Relaxed point defects in In3GaN4 (Cm)

Each is one defect in a periodic cell, named by the atoms that it adds and removes. Nearby atoms may have rearranged, and its site needn't be the most stable one. Unless it was free, the lattice is the bulk crystal's, which may come from another functional.

In in place of one N atom (Ga9In28N35, charge +3, atomic moments summing to 0.7 μB), loosely relaxed in r2SCAN:
72
Lattice="0 -10.3473 0 9.875 0 5.292 -9.1461 -5.1737 5.2959" pbc="T T T"
In -0.007 -6.888 0.009
In -0.003 -3.44 0.003
N 1.864 -6.879 1.127
N 1.862 -3.462 1.126
N 1.99 -10.352 1.19
Ga 1.927 -8.566 2.205
Ga 1.977 -5.169 2.211
Ga 1.925 -1.781 2.208
In -1.494 -12.011 2.496
In -1.506 -8.676 2.511
In 4.869 -6.895 2.62
In -1.436 -5.175 2.556
In 4.873 -3.464 2.618
In 4.495 -10.361 2.703
N -2.585 -6.9 3.046
N -2.57 -3.438 3.039
N -2.67 -10.351 3.136
N 3.613 -8.529 3.183
N 3.701 -5.177 3.154
N 3.606 -1.844 3.204
N -5.902 -10.346 3.5
N 0.434 -8.653 3.47
N 0.502 -5.17 3.515
N 0.436 -1.693 3.474
N 6.516 -10.342 3.569
N -5.674 -6.898 3.612
N -5.645 -3.439 3.622
In 0.54 -6.953 4.699
In 0.539 -3.391 4.705
In 0.576 -10.345 4.793
In 6.884 -8.624 4.796
In 6.91 -5.167 4.784
In 6.892 -1.71 4.792
In -5.745 -11.993 4.878
In -5.754 -8.692 4.871
In -5.674 -5.171 4.896
In -2.864 -13.689 5.112
In -2.856 -7.018 5.119
In -8.994 -5.137 5.24
In -2.728 -10.35 5.295
In 3.529 -8.602 5.321
In 3.552 -5.177 5.287
In 3.518 -1.778 5.346
N 8.795 -8.665 5.73
N 8.821 -1.642 5.706
N -3.875 -12.037 5.847
N 2.444 -10.359 5.799
N -3.886 -8.666 5.841
N 8.775 -5.162 5.778
N 2.347 -6.85 5.894
N 2.322 -3.533 5.947
N -3.685 -5.181 5.972
N 5.405 -12.086 6.426
N -0.88 -10.346 6.443
N 5.398 -8.608 6.43
N -0.976 -6.832 6.412
N 5.413 -5.168 6.405
N -0.973 -3.522 6.419
Ga -1.99 -5.174 7.104
In 0.621 -5.173 7.143
Ga 5.559 -6.885 7.447
Ga 5.567 -3.455 7.449
Ga -0.852 -12.086 7.517
Ga 5.468 -10.347 7.507
Ga -0.848 -8.606 7.511
In 2.003 -10.358 7.865
In 2.333 -7.145 8.005
In 2.317 -13.592 8.085
N 0.89 -12.087 8.44
N 0.899 -8.61 8.434
N -2.314 -12.077 8.807
N -2.307 -8.605 8.803

In in place of one N atom (Ga9In28N35, charge -1, atomic moments summing to 0.7 μB), loosely relaxed in r2SCAN:
72
Lattice="0 -10.3473 0 9.875 0 5.292 -9.1461 -5.1737 5.2959" pbc="T T T"
In 0 -6.899 0.021
In 0.014 -3.405 0.027
In 1.849 -10.377 1.096
N 1.86 -6.777 1.155
N 1.867 -3.574 1.168
Ga 1.942 -5.172 2.269
Ga 1.942 -8.307 2.39
Ga 2.021 -2.04 2.427
In 4.708 -0.033 2.531
In -1.483 -8.628 2.56
In -1.479 -5.178 2.611
In -1.456 -1.716 2.56
N -2.617 -10.351 3.145
N -2.638 -6.906 3.12
N -2.621 -3.438 3.115
N 3.722 -8.569 3.215
N 3.684 -5.194 3.179
N 3.798 -1.845 3.281
N -5.818 -6.996 3.391
N -5.81 -3.346 3.381
N -5.863 -10.34 3.52
N 0.419 -8.547 3.609
N 0.46 -5.181 3.574
N 0.441 -1.813 3.619
In -5.524 -5.171 4.443
In 6.755 -8.593 4.725
In 6.805 -1.726 4.735
In -5.81 -12.071 4.817
In 0.568 -10.353 4.79
In -5.81 -8.614 4.833
In 6.94 -5.175 4.82
In 0.517 -6.861 4.917
In 0.526 -3.496 4.913
In -2.804 -13.748 5.259
In -2.779 -10.351 5.288
In -2.806 -6.955 5.264
In 3.551 -5.185 5.321
In 3.548 -12.091 5.388
In 3.523 -8.627 5.353
N -3.935 -12.052 5.804
N 2.417 -10.36 5.829
N -3.929 -8.652 5.815
N 8.592 -8.524 5.755
N 2.42 -6.898 5.839
N -3.839 -5.176 5.766
N 8.796 -5.149 5.83
N 2.428 -3.47 5.842
N 8.671 -1.725 5.753
N -1.004 -13.76 6.441
N 5.442 -12.034 6.424
N -0.914 -10.342 6.428
N 5.404 -8.662 6.418
N 5.439 -5.172 6.417
N -1.007 -6.927 6.452
Ga 5.544 -6.949 7.429
Ga -0.99 -5.168 7.414
Ga 5.56 -3.398 7.43
Ga -0.846 -12.056 7.509
Ga 5.509 -10.347 7.524
Ga -0.838 -8.635 7.517
In -4.289 -12.05 7.882
In 2.037 -10.345 7.911
In -4.252 -8.699 7.901
In 2.03 -6.882 7.922
In 2.033 -3.468 7.919
N 0.775 -5.175 8.204
N 0.889 -12.077 8.45
N 0.895 -8.619 8.455
N -2.336 -12.021 8.777
N -2.305 -8.655 8.805
N -2.43 -5.165 8.752
In 0.375 -15.442 10.282

In in place of one N atom (Ga9In28N35, charge -3, atomic moments summing to 0.7 μB), loosely relaxed in r2SCAN:
72
Lattice="0 -10.3473 0 9.875 0 5.292 -9.1461 -5.1737 5.2959" pbc="T T T"
In 0.046 -6.877 0.049
In 0.046 -3.483 0.054
N 1.923 -6.912 1.145
N 1.922 -3.434 1.146
N 1.673 -10.343 1.154
Ga 1.954 -8.665 2.203
Ga 1.992 -5.175 2.197
Ga 1.948 -1.691 2.212
In -1.467 -12.023 2.541
In -1.479 -8.632 2.568
In -1.58 -5.17 2.627
In 4.837 -10.426 2.892
N -2.631 -3.354 3.01
N -2.637 -10.338 3.112
N -2.658 -6.956 3.104
N 3.714 -5.201 3.132
N 3.649 -8.633 3.214
N 3.599 -1.808 3.277
N 0.457 -5.166 3.444
N 0.466 -8.628 3.514
N 0.457 -1.693 3.512
N -5.818 -10.326 3.554
In -6.292 -5.119 4.501
In 0.606 -6.874 4.731
In 0.588 -3.451 4.729
In -5.742 -12.12 4.787
In 0.556 -10.337 4.83
In 6.881 -8.563 4.831
In -5.744 -8.538 4.79
In 6.897 -5.169 4.823
In 6.888 -1.766 4.824
In -2.536 -13.634 5.219
In -2.78 -10.378 5.266
In 9.737 -10.342 5.286
In 3.531 -8.627 5.348
In -2.499 -7.154 5.318
In 3.586 -5.187 5.285
In 3.507 -12.103 5.392
In -4.085 -5.219 5.673
N -3.878 -12.064 5.8
N -3.891 -8.703 5.811
N 8.753 -8.568 5.797
N 2.434 -6.883 5.759
N 8.759 -5.183 5.843
N 2.41 -3.511 5.766
N 8.767 -1.777 5.77
N 2.406 -10.352 5.871
N 5.404 -12.04 6.422
N -0.933 -10.344 6.44
N 5.405 -8.62 6.436
N -0.737 -13.724 6.509
N -0.696 -6.961 6.529
N 5.422 -5.167 6.452
Ga 5.495 -10.336 7.507
Ga 5.451 -6.905 7.524
Ga -0.858 -5.163 7.519
Ga 5.46 -3.417 7.503
Ga -0.844 -12.014 7.551
Ga -0.831 -8.69 7.569
In 1.848 -13.728 7.775
In 1.862 -6.967 7.777
In -4.322 -12.129 7.861
In -4.334 -8.605 7.871
In 2.096 -10.353 7.962
N 0.859 -12.005 8.497
N 0.874 -8.697 8.504
N 0.908 -5.174 8.461
N 3.838 -13.646 8.604
N 3.843 -6.973 8.642
N -2.36 -12.048 8.802
N -2.359 -8.634 8.803
N -2.243 -5.157 8.924
